Relaxed structures: I4/mmm Sm2O2Te(103) on F-43m AlSb(110)

3 cells of Sm2O2Te(103) on 4 of AlSb(110), with [33-1] along [1-1-1]; the film is strained by +3.0% and +0.0% in the plane and −0.8% along its normal. The learned potential PET-MAD placed the film on the substrate, for up to three pairs of terminations. DFT then relaxed up to 6 Å on each side of the interface, with the rest of the substrate held and the rest of the film rigid, and the same atoms of each slab alone.

The strained slab of I4/mmm Sm2O2Te(103) alone (42 O, 42 Sm and 21 Te atoms), relaxed in r2SCAN+rVV10:
105
Lattice="8.7189 6.1652 0 -8.7189 6.1652 0 0 0 32" pbc="T T F"
O 4.612 4.838 6.758
O -4.107 6.894 6.758
O 4.612 8.949 6.758
Te -0.294 2.787 7.382
Sm -3.322 4.836 7.446
Te -0.294 6.897 7.382
Sm 5.397 6.891 7.446
Sm -3.322 8.946 7.446
Te -0.293 11.007 7.382
Sm 2.441 4.838 7.474
Sm -6.278 6.893 7.474
Sm 2.441 8.948 7.475
O 3.257 2.784 8.148
O -5.461 4.839 8.148
O 3.257 6.894 8.148
O 1.978 4.839 9.652
O -6.74 6.894 9.652
O 1.979 8.95 9.652
Sm -0.247 0.724 10.175
Te -3.11 2.821 10.235
Sm -0.247 4.834 10.175
Te 5.609 4.876 10.234
Te -3.11 6.931 10.234
Sm -0.247 8.944 10.175
Sm 2.718 2.786 10.415
Sm -6.001 4.841 10.415
Sm 2.718 6.896 10.415
O 0.529 2.783 11.002
O 0.529 6.893 11.002
O 0.529 11.003 11.002
O -0.837 0.763 12.4
O -0.837 4.873 12.4
O -0.837 8.984 12.4
Sm -2.952 5.009 13.032
Sm 5.766 7.064 13.032
Sm -2.952 9.119 13.032
Te 2.833 4.87 13.129
Te -5.886 6.925 13.129
Te 2.833 8.98 13.129
Sm -0.095 2.679 13.226
Sm -0.095 6.789 13.226
Sm -0.095 10.899 13.226
O -2.212 2.816 13.858
O 6.507 4.871 13.858
O -2.212 6.926 13.858
O -3.578 4.873 15.278
O 5.141 6.929 15.278
O -3.578 8.984 15.278
Sm 3.025 2.954 15.91
Sm -5.693 5.009 15.91
Sm 3.025 7.064 15.91
Te 0.092 0.76 16.007
Te 0.092 4.87 16.007
Te 0.092 8.98 16.007
Sm -2.836 2.679 16.104
Sm 5.883 4.734 16.104
Sm -2.836 6.789 16.104
O 3.766 4.871 16.736
O -4.953 6.926 16.736
O 3.766 8.981 16.736
O 2.4 2.818 18.156
O -6.319 4.873 18.156
O 2.4 6.929 18.156
Sm 0.284 2.954 18.789
Sm 0.284 7.064 18.789
Sm 0.284 11.174 18.789
Te -2.65 4.87 18.885
Te 6.069 6.925 18.885
Te -2.65 8.98 18.885
Sm 3.142 4.734 18.982
Sm -5.577 6.789 18.982
Sm 3.142 8.844 18.982
O 1.025 0.761 19.614
O 1.025 4.871 19.614
O 1.025 8.981 19.614
O -0.33 2.854 20.927
O -0.33 6.965 20.927
O -0.33 11.075 20.927
Sm -2.443 2.85 21.504
Sm 6.276 4.905 21.504
Sm -2.443 6.96 21.504
Sm 0.406 0.808 21.735
Te 3.282 2.711 21.687
Te -5.437 4.766 21.687
Sm 0.406 4.918 21.735
Te 3.282 6.822 21.687
Sm 0.406 9.029 21.735
O -1.771 4.909 22.214
O 6.947 6.964 22.214
O -1.771 9.019 22.214
O -3.018 2.842 23.688
O 5.701 4.898 23.688
O -3.018 6.953 23.688
Sm -2.246 4.904 24.318
Sm 6.473 6.959 24.318
Sm -2.246 9.014 24.318
Sm 3.647 4.92 24.354
Sm -5.072 6.975 24.354
Sm 3.647 9.03 24.354
Te 0.451 2.902 24.46
Te 0.451 7.012 24.46
Te 0.451 11.122 24.46
O -4.355 4.896 25.011
O 4.364 6.951 25.011
O -4.355 9.006 25.011
